Relaxed structures from a DFT study of interstitial H in amorphous In-Ga-Zn oxide (In:Ga:Zn = 1:3:6)

They can include metastable forms and reference structures, such as a clean host or a free molecule. Learned potentials proposed many of the starting structures, and made any amorphous part.

A periodic cell (Ga21HIn7O84Zn42, charge +1), relaxed in r2SCAN:
155
Lattice="12.5908 0 0 0 12.5908 0 0 0 12.5908" pbc="T T T"
O 7.616 7.322 0.138
O 2.699 7.573 0.182
Zn 1.505 0.407 0.289
Ga 1.266 6.494 0.422
O 11.181 4.266 0.637
O 10.694 9.235 0.636
Zn 0.338 3.434 0.884
Zn 10.751 7.28 1.022
Ga 11.764 10.69 1.084
O 7.76 0.284 1.212
Ga 9.549 0.769 1.153
O 1.638 4.916 1.274
Zn 8.977 10.187 1.296
Zn 4.726 10.941 1.432
O 10.305 11.74 1.42
O 3.802 2.183 1.541
Ga 6.54 3.322 1.535
O 8.32 4.06 1.494
O 5.428 9.064 1.522
O 5.767 4.982 1.763
In 7.577 6.113 1.753
O 0.026 7.017 1.773
In 3.515 8.279 1.939
O 2.971 10.238 1.921
Zn 2.969 3.777 2.027
O 1.77 0.189 2.32
O 9.495 6.685 2.315
Zn 10.101 3.756 2.386
O 0.074 10.266 2.643
O 9.915 1.8 2.651
Zn 6.804 0.512 2.851
O 1.012 3.13 2.86
O 5.074 12.165 2.876
Zn 3.658 0.965 2.967
Zn 0.306 5.192 2.951
O 8.117 10.106 3.039
Ga 1.719 11.002 2.954
O 6.507 2.387 3.1
Zn 0.581 1.369 3.245
O 3.462 6.75 3.246
Zn 6.533 8.95 3.204
Zn 12.542 8.405 3.271
Zn 4.949 5.575 3.414
O 6.763 6.997 3.549
O 11.16 4.684 3.651
O 3.73 3.957 3.865
Ga 10.197 6.224 3.925
Ga 10.18 1.141 4.322
O 1.597 8.519 4.335
O 11.155 7.679 4.467
O 11.974 1.012 4.595
Ga 8.395 10.972 4.615
In 5.364 2.912 4.737
Zn 2.001 3.681 4.661
Ga 2.365 6.914 4.725
O 5.45 9.601 4.67
O 2.403 11.232 4.741
O 7.285 12.524 4.737
O 1.131 5.502 4.808
O 4.174 1.111 4.936
In 5.09 11.617 4.903
O 9.95 11.961 4.976
O 8.964 5.488 5.104
Ga 7.259 6.161 5.128
O 5.833 4.974 5.207
H 2.164 12.072 5.164
O 9.303 2.151 5.614
Zn 1.591 9.693 5.893
O 12.274 10.176 5.869
Zn 12.365 2.129 6.141
O 1.66 2.483 6.059
O 7.987 9.95 6.067
Ga 7.843 1.113 6.171
Zn 9.753 4.049 6.221
Ga 11.333 11.693 6.24
O 3.29 6.715 6.266
Zn 6.214 8.902 6.292
O 6.463 2.306 6.426
In 11.265 8.436 6.373
Zn 0.244 5.518 6.641
Zn 4.598 5.291 6.672
O 7.119 7.141 6.655
O 11.623 3.833 6.799
O 5.101 11.832 6.94
In 4.096 1.208 7.134
O 12.188 0.428 7.165
O 0.042 7.306 7.34
O 4.004 3.454 7.381
O 9.636 8.254 7.644
O 2.309 9.247 7.623
O 8.101 0.21 7.737
Zn 2.094 3.353 7.706
Ga 8.834 9.973 7.685
O 10.41 10.953 7.746
O 2.608 12.44 7.749
O 4.942 8.884 7.762
O 9.174 5.106 7.927
Ga 8.457 6.834 7.911
Ga 3.529 7.658 7.868
Zn 3.688 10.701 7.972
Zn 6.462 2.853 8.32
Ga 0.99 0.338 8.374
O 1.058 4.868 8.393
O 4.539 6.106 8.44
Zn 12.178 3.497 8.671
In 6.354 12.187 8.74
Zn 0.869 8.324 8.767
O 5.268 1.407 8.895
O 1.05 2.097 9.022
O 7.536 10.162 8.959
Zn 4.247 4.208 9.275
O 8.161 2.684 9.359
Zn 5.849 9.235 9.449
Ga 11.117 11.526 9.4
Zn 8.893 0.928 9.467
Ga 9.258 4.149 9.491
O 2.461 7.294 9.523
O 0.387 11.596 9.534
O 6.091 4.367 9.646
O 7.723 7.141 9.555
O 4.886 10.989 9.586
Zn 5.947 6.412 9.719
O 10.738 0.681 9.757
Ga 1.79 5.598 9.953
O 10.993 3.77 10.136
O 0.173 8.941 10.437
O 2.793 4.117 10.471
O 10.271 10.341 10.495
O 7.598 12.457 10.604
Zn 8.425 10.558 10.662
Zn 1.977 2.371 10.782
O 5.268 8.048 10.861
Zn 6.966 3.381 11.014
Ga 0.98 10.493 10.955
Zn 3.858 11.762 10.982
O 8.556 4.686 11.139
Zn 3.309 8.335 11.069
O 2.742 10.19 11.107
Zn 11.424 1.753 11.184
Zn 8.574 6.693 11.23
Zn 11.021 8.715 11.206
O 0.641 5.908 11.362
O 2.935 0.823 11.545
Zn 11.429 5.228 11.47
O 10.471 6.915 11.65
O 0.503 2.028 12.155
O 9.817 1.767 12.268
Ga 6.983 12.144 12.314
Zn 6.329 8.666 12.41
O 7.588 10.316 12.416
Zn 4.537 1.503 12.52
O 6.216 2.512 12.492
Zn 9.425 3.619 12.495
O 0.371 11.408 12.467
O 5.162 12.117 12.521

A periodic cell (Ga21HIn7O84Zn42, charge +1), relaxed in HSE06:
155
Lattice="12.5908 0 0 0 12.5908 0 0 0 12.5908" pbc="T T T"
O 7.59 7.286 0.133
O 2.701 7.567 0.188
Zn 1.51 0.405 0.284
Ga 1.272 6.486 0.425
O 11.184 4.262 0.63
O 10.705 9.238 0.639
Zn 0.345 3.441 0.868
Zn 10.754 7.282 1.02
Ga 11.771 10.689 1.081
O 7.763 0.265 1.207
Ga 9.545 0.764 1.158
O 1.646 4.911 1.267
Zn 8.988 10.2 1.3
O 10.319 11.745 1.408
O 3.789 2.17 1.547
Ga 6.542 3.336 1.536
O 8.319 4.066 1.498
O 5.432 9.06 1.528
Zn 4.728 10.938 1.457
O 5.775 4.991 1.773
In 7.578 6.112 1.758
O 0.031 7.012 1.769
In 3.53 8.274 1.922
O 2.978 10.221 1.947
Zn 2.973 3.771 2.035
O 1.772 0.179 2.321
O 9.49 6.686 2.307
Zn 10.103 3.741 2.384
O 0.078 10.262 2.635
O 9.89 1.788 2.66
Zn 6.809 0.526 2.845
O 1.021 3.137 2.857
O 5.086 12.165 2.893
Zn 3.666 0.957 2.977
Zn 0.307 5.186 2.956
O 8.138 10.106 3.05
Ga 1.717 10.998 2.954
O 6.494 2.394 3.092
Zn 0.589 1.373 3.229
Zn 6.548 8.952 3.211
O 3.477 6.783 3.259
Zn 12.536 8.402 3.271
Zn 4.95 5.585 3.419
O 11.153 4.692 3.637
O 6.782 6.996 3.551
O 3.743 3.959 3.869
Ga 10.186 6.222 3.913
Ga 10.184 1.139 4.327
O 1.567 8.503 4.358
O 11.135 7.676 4.461
O 11.972 1.047 4.571
Ga 8.412 10.973 4.621
In 5.376 2.921 4.734
Zn 2.009 3.682 4.66
Ga 2.365 6.917 4.725
O 5.485 9.629 4.677
O 2.361 11.227 4.742
O 7.305 12.529 4.737
O 1.142 5.501 4.806
O 4.202 1.122 4.946
In 5.142 11.636 4.911
O 9.964 11.96 4.98
O 8.964 5.484 5.098
Ga 7.262 6.157 5.129
O 5.832 4.982 5.209
H 2.134 12.065 5.163
O 9.311 2.144 5.617
Zn 1.564 9.696 5.896
O 12.239 10.153 5.909
Zn 12.379 2.123 6.132
O 1.67 2.483 6.058
O 8.004 9.962 6.074
Ga 7.845 1.126 6.171
Zn 9.757 4.048 6.221
O 3.283 6.715 6.266
Zn 6.224 8.905 6.296
Ga 11.312 11.674 6.27
O 6.488 2.339 6.407
In 11.255 8.402 6.363
Zn 0.249 5.511 6.643
O 7.139 7.145 6.646
Zn 4.583 5.286 6.67
O 11.627 3.827 6.797
O 5.097 11.84 6.934
O 12.196 0.413 7.146
In 4.086 1.205 7.125
O 0.016 7.291 7.348
O 3.995 3.448 7.385
O 9.636 8.253 7.636
O 2.309 9.243 7.618
O 8.078 0.227 7.736
Zn 2.086 3.341 7.714
Ga 8.836 9.967 7.693
O 2.601 12.452 7.741
O 4.938 8.884 7.756
O 10.384 10.976 7.774
O 9.173 5.106 7.931
Ga 8.46 6.832 7.912
Ga 3.529 7.66 7.861
Zn 3.681 10.708 7.963
Zn 6.462 2.852 8.313
Ga 0.983 0.336 8.367
O 1.058 4.863 8.397
O 4.54 6.113 8.435
Zn 12.173 3.503 8.67
In 6.345 12.194 8.732
Zn 0.872 8.315 8.758
O 5.266 1.405 8.862
O 1.041 2.09 9.018
O 7.533 10.161 8.956
Zn 4.245 4.218 9.267
O 8.157 2.689 9.358
Zn 5.831 9.254 9.442
Ga 11.112 11.532 9.42
Zn 8.88 0.93 9.464
Ga 9.251 4.149 9.491
O 2.46 7.284 9.517
O 0.38 11.608 9.539
O 6.083 4.368 9.643
O 7.729 7.126 9.552
O 4.88 11.007 9.574
Zn 5.946 6.417 9.719
O 10.725 0.681 9.766
Ga 1.788 5.593 9.952
O 10.986 3.783 10.13
O 0.17 8.953 10.422
O 2.787 4.114 10.458
O 10.267 10.345 10.503
O 7.582 12.452 10.603
Zn 8.421 10.564 10.654
Zn 1.977 2.36 10.775
O 5.268 8.062 10.856
Ga 0.981 10.494 10.948
Zn 6.957 3.392 11.011
Zn 3.861 11.752 10.994
O 8.556 4.677 11.138
Zn 3.304 8.327 11.067
O 2.738 10.186 11.1
Zn 11.414 1.753 11.193
Zn 8.574 6.682 11.233
Zn 11.029 8.721 11.208
O 0.649 5.908 11.365
O 2.945 0.824 11.546
Zn 11.432 5.237 11.463
O 10.469 6.92 11.648
O 0.505 2.023 12.153
O 9.819 1.77 12.286
Ga 6.981 12.127 12.313
Zn 6.334 8.655 12.416
O 7.594 10.31 12.414
Zn 4.542 1.498 12.536
O 6.212 2.531 12.499
Zn 9.426 3.624 12.5
O 0.381 11.396 12.466
O 5.166 12.106 12.532

A periodic cell (Ga21HIn7O84Zn42, net moment 1 μB), relaxed in r2SCAN:
155
Lattice="12.5908 0 0 0 12.5908 0 0 0 12.5908" pbc="T T T"
O 7.599 7.346 0.133
O 2.727 7.4 0.196
Zn 1.449 0.39 0.265
Ga 1.228 6.406 0.525
O 11.058 4.336 0.57
O 10.647 9.278 0.633
Zn 0.147 3.425 0.724
Zn 10.752 7.311 0.995
Ga 11.746 10.708 1.124
O 7.698 0.284 1.208
Ga 9.486 0.784 1.18
Zn 8.943 10.236 1.278
O 1.434 4.771 1.428
Zn 4.664 10.954 1.428
O 10.285 11.772 1.437
Ga 6.458 3.338 1.519
O 8.262 4.063 1.456
O 5.391 9.074 1.526
O 3.903 2.291 1.593
In 7.578 6.118 1.734
O 0.007 7.165 1.68
H 12.234 2.177 1.82
O 5.744 5.024 1.773
O 2.892 10.221 1.79
In 3.47 8.278 1.926
O 1.799 0.212 2.249
Zn 2.958 3.796 2.175
Zn 10.033 3.75 2.35
O 9.522 6.628 2.28
O 9.769 1.816 2.689
O 0.088 10.311 2.661
Zn 6.745 0.495 2.889
O 5.003 12.17 2.888
Zn 3.602 1.023 2.983
Zn 0.517 1.442 3.029
O 8.101 10.144 3.028
Ga 1.763 11.036 2.976
O 6.521 2.398 3.071
Zn 0.422 4.808 3.237
O 3.422 6.725 3.218
Zn 12.582 8.414 3.22
Zn 6.522 8.997 3.196
O 1.431 3.053 3.378
Zn 5.011 5.68 3.451
O 6.794 7.029 3.532
O 11.166 4.607 3.626
Ga 10.267 6.201 3.878
O 3.833 4.074 3.964
Ga 10.212 1.149 4.324
O 11.194 7.66 4.431
O 1.546 8.447 4.378
O 12.019 1.119 4.509
O 5.397 9.559 4.649
Ga 8.39 11.04 4.597
O 7.409 0.04 4.695
In 5.477 2.949 4.745
Ga 2.367 6.884 4.744
O 2.509 11.177 4.654
In 4.633 11.479 4.846
O 4.175 1.246 4.909
O 10.02 11.949 4.942
Zn 2.336 3.592 5.032
O 1.24 5.396 4.974
O 9.031 5.512 5.088
Ga 7.338 6.217 5.115
O 5.916 5.036 5.211
O 9.401 2.153 5.66
Zn 1.666 9.82 5.801
O 12.31 10.169 5.918
O 7.972 9.981 6.025
Ga 7.886 1.16 6.146
Zn 12.495 2.105 6.084
Zn 9.801 4.042 6.2
O 3.375 6.777 6.24
Ga 11.346 11.674 6.242
O 1.818 2.357 6.346
In 11.309 8.419 6.333
Zn 6.2 8.952 6.278
O 6.622 2.461 6.396
O 7.147 7.188 6.642
Zn 4.682 5.374 6.669
Zn 0.25 5.505 6.708
O 11.688 3.797 6.766
O 4.959 11.834 6.852
In 3.886 1.214 7.041
O 12.191 0.436 7.13
O 4.011 3.582 7.356
O 12.578 7.27 7.398
O 9.652 8.28 7.595
O 2.276 9.242 7.599
Ga 8.815 9.981 7.64
O 8.047 0.217 7.705
O 10.373 10.983 7.732
O 4.929 8.932 7.754
Zn 2.136 3.398 7.937
O 9.189 5.123 7.901
Ga 8.484 6.861 7.894
Ga 3.515 7.706 7.855
Zn 3.626 10.713 7.987
O 2.591 12.439 7.971
Zn 6.389 2.889 8.273
Ga 0.928 0.341 8.404
O 4.559 6.195 8.448
O 0.999 4.874 8.477
In 6.257 12.219 8.619
O 5.177 1.438 8.735
Zn 12.121 3.462 8.654
Zn 0.851 8.344 8.754
O 7.494 10.18 8.895
O 0.968 2.093 9.081
Zn 4.259 4.327 9.253
Zn 8.802 0.926 9.435
O 8.094 2.696 9.352
Zn 5.812 9.277 9.448
Ga 11.046 11.534 9.396
Ga 9.198 4.159 9.46
O 7.747 7.178 9.536
O 2.429 7.294 9.543
O 6.096 4.426 9.623
O 4.863 11.024 9.578
O 0.306 11.601 9.557
O 10.654 0.695 9.71
Zn 5.967 6.479 9.725
Ga 1.756 5.615 10.009
O 10.932 3.777 10.11
O 2.796 4.11 10.424
O 0.13 8.936 10.428
O 10.187 10.362 10.483
Zn 8.334 10.588 10.609
O 7.499 12.478 10.564
Zn 1.984 2.363 10.768
O 5.249 8.084 10.866
Zn 6.919 3.397 10.986
Ga 0.937 10.485 10.953
Zn 3.816 11.759 10.978
Zn 11.356 1.741 11.133
O 8.513 4.716 11.108
Zn 3.268 8.302 11.11
O 2.705 10.17 11.088
Zn 8.556 6.721 11.224
Zn 10.974 8.772 11.212
Zn 11.363 5.269 11.399
O 0.638 5.785 11.455
O 2.913 0.832 11.569
O 10.449 6.956 11.613
O 0.468 2.022 12.033
O 9.793 1.766 12.283
Ga 6.933 12.169 12.293
Zn 6.306 8.695 12.423
O 7.549 10.342 12.391
O 6.171 2.536 12.461
Zn 9.342 3.61 12.452
O 0.315 11.407 12.45
O 5.113 12.13 12.52
Zn 4.495 1.51 12.559

A periodic cell (Ga21HIn7O84Zn42, net moment 1 μB), relaxed in HSE06:
155
Lattice="12.5908 0 0 0 12.5908 0 0 0 12.5908" pbc="T T T"
O 7.529 7.248 0.109
O 2.768 7.446 0.152
Zn 1.493 0.411 0.273
Ga 1.307 6.42 0.431
O 11.163 4.26 0.633
O 10.7 9.257 0.656
Zn 0.349 3.44 0.898
Zn 10.732 7.304 1.018
Ga 11.771 10.718 1.091
O 7.718 0.267 1.221
Ga 9.497 0.781 1.184
Zn 8.974 10.231 1.305
O 1.668 4.867 1.403
Zn 4.692 10.95 1.414
O 10.308 11.771 1.419
O 3.627 2.257 1.467
Ga 6.489 3.312 1.51
O 8.236 4.085 1.493
O 5.442 9.071 1.511
O 5.567 4.924 1.746
In 7.52 6.098 1.736
O 0.051 7.054 1.728
O 2.932 10.18 1.764
Zn 3.443 4.103 1.856
In 3.549 8.258 1.87
O 1.818 0.15 2.279
O 9.475 6.623 2.28
Zn 10.066 3.768 2.353
O 0.106 10.316 2.632
O 9.841 1.822 2.678
Zn 6.742 0.472 2.892
Zn 3.664 1.065 2.937
Zn 0.333 5.452 2.948
O 4.995 12.163 2.884
O 6.39 2.365 3.046
O 0.62 2.993 2.965
Ga 1.816 10.943 2.964
O 8.136 10.09 3.054
O 3.457 6.786 3.236
Zn 6.532 8.975 3.199
Zn 12.511 8.482 3.269
Zn 0.638 1.07 3.36
H 12.384 3.26 3.408
Zn 4.988 5.681 3.511
O 6.752 6.954 3.527
O 11.214 4.697 3.576
O 3.742 3.993 3.833
Ga 10.189 6.207 3.896
Ga 10.117 1.115 4.333
O 11.125 7.675 4.427
O 1.518 8.489 4.363
O 11.911 1.081 4.611
Zn 2.049 3.716 4.622
O 5.418 9.574 4.64
Ga 8.387 11.003 4.615
O 2.505 11.157 4.649
O 7.449 0.031 4.67
In 5.361 2.93 4.735
Ga 2.36 6.944 4.726
O 1.141 5.509 4.782
In 4.609 11.473 4.843
O 4.146 1.191 4.917
O 10.002 11.918 4.955
O 8.972 5.448 5.062
Ga 7.285 6.154 5.135
O 5.843 4.991 5.226
O 9.329 2.152 5.653
Zn 1.635 9.835 5.822
O 12.274 10.168 5.911
O 1.613 2.556 6.015
O 7.974 9.982 6.062
Ga 7.833 1.137 6.15
Zn 12.343 2.133 6.173
O 3.292 6.711 6.249
Zn 9.728 4.036 6.257
In 11.293 8.415 6.338
Zn 6.211 8.953 6.273
Ga 11.336 11.686 6.257
O 6.509 2.38 6.387
Zn 0.236 5.5 6.648
O 7.162 7.175 6.62
Zn 4.573 5.277 6.683
O 11.605 3.851 6.817
O 5.038 11.803 6.843
In 4.068 1.177 7.079
O 12.196 0.422 7.171
O 3.983 3.449 7.375
O 12.587 7.27 7.356
O 9.651 8.27 7.605
O 2.303 9.244 7.582
O 8.066 0.227 7.715
Zn 2.075 3.327 7.698
O 4.94 8.874 7.742
Ga 8.841 9.978 7.663
Ga 3.519 7.669 7.843
O 10.384 10.993 7.76
O 9.145 5.119 7.927
Ga 8.467 6.862 7.903
O 2.629 12.475 7.872
Zn 3.659 10.707 7.967
Zn 6.451 2.854 8.289
Ga 0.978 0.34 8.392
O 1.061 4.86 8.403
O 4.524 6.12 8.437
Zn 12.164 3.517 8.69
Zn 0.868 8.334 8.729
In 6.326 12.169 8.662
O 5.274 1.386 8.801
O 7.535 10.164 8.93
O 1.021 2.107 9.02
Zn 4.229 4.209 9.255
Zn 8.854 0.925 9.446
O 8.144 2.692 9.354
Zn 5.84 9.243 9.42
Ga 11.095 11.541 9.413
Ga 9.231 4.159 9.487
O 7.722 7.144 9.541
O 2.441 7.287 9.506
O 0.358 11.603 9.542
O 6.071 4.367 9.626
O 4.886 10.996 9.554
Zn 5.939 6.415 9.712
O 10.697 0.685 9.783
Ga 1.793 5.592 9.951
O 10.96 3.798 10.138
O 0.165 8.94 10.416
O 2.799 4.122 10.485
O 10.251 10.349 10.495
Zn 8.403 10.582 10.635
O 7.558 12.455 10.585
Zn 1.956 2.373 10.776
O 5.266 8.065 10.842
Ga 0.968 10.489 10.942
Zn 6.937 3.372 10.986
Zn 3.299 8.318 11.047
Zn 3.844 11.755 10.952
O 8.525 4.684 11.134
O 2.728 10.174 11.07
Zn 11.383 1.755 11.216
Zn 8.564 6.688 11.22
Zn 11.022 8.738 11.207
O 0.661 5.837 11.396
O 2.91 0.81 11.511
Zn 11.414 5.244 11.47
O 10.456 6.933 11.649
O 0.483 2.041 12.162
O 9.779 1.781 12.305
Ga 6.962 12.146 12.3
Zn 6.332 8.681 12.393
O 7.588 10.322 12.406
O 0.352 11.409 12.442
Zn 4.481 1.498 12.53
O 6.162 2.525 12.471
Zn 9.398 3.637 12.489
O 5.143 12.125 12.504

A periodic cell (Ga21HIn7O84Zn42, charge -1), relaxed in r2SCAN:
155
Lattice="12.5908 0 0 0 12.5908 0 0 0 12.5908" pbc="T T T"
O 7.602 7.346 0.133
O 2.729 7.355 0.195
Zn 1.404 0.426 0.251
Ga 1.225 6.35 0.545
O 11.027 4.324 0.567
O 10.642 9.285 0.63
Zn 0.067 3.314 0.815
Zn 10.758 7.31 0.983
Ga 11.743 10.713 1.127
O 7.695 0.265 1.211
Ga 9.481 0.793 1.192
Zn 8.939 10.249 1.275
O 8.222 4.056 1.447
O 1.388 4.713 1.446
Zn 4.658 10.959 1.437
O 10.281 11.777 1.437
Ga 6.374 3.334 1.524
O 5.39 9.075 1.526
O 4.033 2.355 1.63
O 0.017 7.206 1.64
H 12.077 1.953 1.688
In 7.578 6.106 1.73
O 5.73 5.051 1.761
O 2.891 10.21 1.786
In 3.467 8.266 1.91
O 1.833 0.234 2.226
Zn 2.933 3.768 2.236
Zn 9.992 3.734 2.342
O 9.53 6.613 2.266
O 9.674 1.812 2.72
O 0.099 10.325 2.658
Zn 6.744 0.523 2.891
Zn 0.431 1.476 2.921
O 5 12.194 2.875
Zn 3.576 1.059 2.987
O 8.108 10.143 3.029
Ga 1.773 11.071 2.955
O 6.563 2.424 3.091
O 3.423 6.734 3.223
Zn 0.014 8.414 3.197
Zn 6.525 8.997 3.194
Zn 0.421 4.657 3.302
O 1.473 2.985 3.427
Zn 5.015 5.677 3.463
O 6.818 7.039 3.533
O 11.144 4.574 3.626
Ga 10.287 6.193 3.861
O 3.88 4.093 3.998
Ga 10.218 1.164 4.33
O 11.2 7.665 4.404
O 1.525 8.424 4.403
O 12.02 1.125 4.493
O 5.416 9.587 4.648
Ga 8.389 11.049 4.595
O 2.52 11.173 4.64
O 7.392 0.037 4.703
Ga 2.359 6.86 4.743
In 5.494 2.965 4.752
In 4.646 11.509 4.836
O 4.195 1.242 4.911
O 10.016 11.958 4.947
O 1.24 5.375 4.992
Zn 2.373 3.555 5.054
O 9.063 5.539 5.103
Ga 7.365 6.237 5.121
O 5.967 5.049 5.238
O 9.399 2.156 5.675
Zn 1.673 9.824 5.787
O 12.313 10.176 5.919
Zn 12.567 2.089 6.048
O 7.986 9.989 6.026
Ga 7.884 1.162 6.15
Zn 9.829 4.042 6.191
O 3.379 6.779 6.237
Ga 11.351 11.685 6.239
In 11.325 8.413 6.308
Zn 6.21 8.973 6.279
O 1.883 2.317 6.402
O 6.618 2.454 6.408
O 7.175 7.22 6.643
Zn 4.696 5.382 6.659
Zn 0.259 5.495 6.715
O 11.717 3.775 6.751
O 4.959 11.833 6.853
In 3.87 1.212 7.04
O 12.208 0.438 7.125
O 4.044 3.611 7.385
O 12.574 7.263 7.397
O 9.677 8.291 7.591
O 2.275 9.238 7.591
Ga 8.828 9.987 7.641
O 8.044 0.213 7.708
O 4.93 8.946 7.749
O 10.377 10.999 7.733
Ga 3.519 7.713 7.847
O 9.206 5.132 7.898
Ga 8.507 6.872 7.892
Zn 2.163 3.412 7.959
Zn 3.63 10.709 7.985
O 2.595 12.419 7.989
Zn 6.356 2.903 8.275
Ga 0.936 0.347 8.406
O 4.583 6.225 8.443
O 0.998 4.873 8.483
Zn 12.126 3.438 8.645
In 6.25 12.224 8.616
O 5.162 1.435 8.735
Zn 0.852 8.344 8.745
O 7.498 10.176 8.891
O 0.979 2.095 9.075
O 8.081 2.704 9.341
Zn 4.259 4.381 9.265
Zn 8.792 0.935 9.437
Zn 5.81 9.284 9.449
Ga 11.046 11.546 9.399
Ga 9.199 4.158 9.453
O 7.768 7.189 9.535
O 2.429 7.294 9.538
O 6.099 4.445 9.634
O 4.864 11.026 9.586
O 0.304 11.612 9.565
O 10.643 0.702 9.709
Zn 5.988 6.495 9.726
Ga 1.742 5.622 10.017
O 10.93 3.771 10.094
O 2.8 4.13 10.428
O 0.126 8.945 10.414
O 10.186 10.364 10.477
Zn 8.333 10.594 10.606
O 7.492 12.478 10.562
Zn 1.981 2.384 10.771
O 5.251 8.089 10.868
Zn 6.919 3.4 10.988
Ga 0.937 10.488 10.952
Zn 3.807 11.763 10.983
Zn 11.344 1.759 11.134
O 8.512 4.719 11.098
Zn 3.26 8.287 11.118
O 2.704 10.161 11.09
Zn 8.567 6.719 11.228
Zn 10.976 8.773 11.209
Zn 11.365 5.243 11.423
O 0.627 5.798 11.454
O 2.914 0.841 11.576
O 10.458 6.956 11.603
O 0.467 2.036 11.98
O 9.762 1.755 12.273
Ga 6.926 12.173 12.293
Zn 6.311 8.696 12.426
O 7.547 10.343 12.385
O 0.312 11.405 12.449
O 6.167 2.527 12.45
Zn 9.312 3.602 12.457
O 5.107 12.126 12.519
Zn 4.479 1.51 12.572

A periodic cell (Ga21HIn7O84Zn42, charge -1), relaxed in HSE06:
155
Lattice="12.5908 0 0 0 12.5908 0 0 0 12.5908" pbc="T T T"
O 7.581 7.31 0.121
O 2.735 7.35 0.198
Zn 1.411 0.426 0.257
Ga 1.228 6.351 0.546
O 11.038 4.326 0.557
O 10.65 9.293 0.627
Zn 0.082 3.323 0.806
Zn 10.763 7.318 0.978
Ga 11.749 10.714 1.124
O 7.699 0.256 1.211
Ga 9.481 0.791 1.201
Zn 8.95 10.261 1.282
O 10.293 11.783 1.428
Ga 6.426 3.353 1.522
O 8.247 4.067 1.459
O 1.389 4.725 1.452
O 5.399 9.071 1.526
Zn 4.661 10.955 1.454
O 3.958 2.316 1.623
O 0.024 7.216 1.629
H 12.075 1.967 1.699
In 7.59 6.113 1.736
O 5.757 5.052 1.768
O 2.902 10.189 1.807
In 3.491 8.257 1.889
O 1.816 0.213 2.237
Zn 2.923 3.758 2.241
Zn 10.026 3.718 2.34
O 9.529 6.631 2.263
O 9.68 1.803 2.728
O 0.099 10.317 2.653
Zn 6.739 0.519 2.894
Zn 0.436 1.469 2.942
O 4.998 12.182 2.9
Zn 3.567 1.041 2.998
O 8.12 10.144 3.038
Ga 1.77 11.053 2.954
O 6.531 2.42 3.073
O 3.442 6.768 3.235
Zn 0.004 8.409 3.2
Zn 6.537 8.995 3.201
Zn 0.427 4.667 3.317
O 1.461 2.994 3.435
Zn 5.017 5.677 3.457
O 6.838 7.036 3.531
O 11.148 4.599 3.617
Ga 10.273 6.2 3.855
O 3.884 4.093 3.993
Ga 10.213 1.157 4.34
O 11.178 7.669 4.408
O 1.495 8.407 4.426
O 12.008 1.135 4.502
Ga 8.397 11.05 4.6
O 2.516 11.153 4.638
O 7.425 0.048 4.693
In 5.489 2.968 4.739
Ga 2.367 6.867 4.745
O 5.429 9.588 4.651
In 4.624 11.481 4.838
O 4.193 1.255 4.917
O 10.027 11.95 4.949
O 1.258 5.38 5.001
Zn 2.377 3.552 5.053
O 9.058 5.532 5.093
Ga 7.363 6.228 5.118
O 5.961 5.053 5.23
O 9.396 2.151 5.678
Zn 1.649 9.815 5.792
O 12.292 10.165 5.949
O 7.99 10.001 6.032
Ga 7.876 1.172 6.143
Zn 12.567 2.082 6.059
Zn 9.828 4.041 6.191
O 3.384 6.793 6.236
In 11.32 8.398 6.303
Zn 6.219 8.972 6.282
Ga 11.34 11.677 6.254
O 1.885 2.316 6.406
O 6.622 2.473 6.383
O 7.19 7.218 6.632
Zn 4.684 5.385 6.654
Zn 0.265 5.494 6.72
O 11.716 3.775 6.754
O 4.948 11.831 6.837
In 3.858 1.204 7.022
O 12.206 0.425 7.13
O 4.029 3.625 7.385
O 12.552 7.26 7.402
O 9.675 8.291 7.575
O 2.281 9.236 7.593
Ga 8.829 9.983 7.644
O 8.015 0.232 7.705
O 4.931 8.95 7.747
O 10.359 11.014 7.744
Ga 3.527 7.719 7.843
O 9.2 5.131 7.899
Ga 8.511 6.872 7.888
Zn 2.155 3.4 7.969
Zn 3.624 10.717 7.984
O 2.586 12.426 7.971
Zn 6.354 2.902 8.258
Ga 0.933 0.346 8.406
O 4.588 6.238 8.44
O 0.995 4.871 8.487
Zn 12.124 3.446 8.649
In 6.236 12.232 8.6
O 5.155 1.433 8.691
Zn 0.857 8.334 8.74
O 7.503 10.178 8.89
O 0.972 2.088 9.076
O 8.074 2.708 9.336
Zn 4.259 4.397 9.251
Zn 8.778 0.937 9.432
Zn 5.803 9.304 9.442
Ga 11.045 11.55 9.403
Ga 9.189 4.158 9.451
O 7.777 7.176 9.528
O 2.43 7.283 9.535
O 6.092 4.445 9.627
O 4.863 11.047 9.576
O 0.3 11.622 9.571
O 10.627 0.696 9.723
Zn 5.991 6.5 9.724
Ga 1.743 5.615 10.015
O 10.919 3.784 10.088
O 2.796 4.122 10.408
O 0.131 8.956 10.404
O 10.187 10.364 10.469
Zn 8.338 10.607 10.6
O 7.48 12.477 10.564
Zn 1.979 2.371 10.772
O 5.255 8.106 10.862
Ga 0.939 10.491 10.949
Zn 6.908 3.408 10.981
Zn 3.814 11.755 10.997
Zn 11.336 1.748 11.149
O 8.509 4.708 11.096
Zn 3.26 8.282 11.111
O 2.702 10.16 11.087
Zn 8.572 6.707 11.225
Zn 10.987 8.779 11.206
Zn 11.372 5.254 11.415
O 0.639 5.797 11.456
O 2.923 0.838 11.577
O 10.459 6.962 11.598
O 0.467 2.029 11.984
O 9.764 1.761 12.295
Ga 6.931 12.159 12.295
Zn 6.322 8.688 12.428
O 7.557 10.34 12.383
O 6.165 2.551 12.462
Zn 9.327 3.614 12.458
O 0.322 11.396 12.451
O 5.117 12.118 12.53
Zn 4.489 1.508 12.585
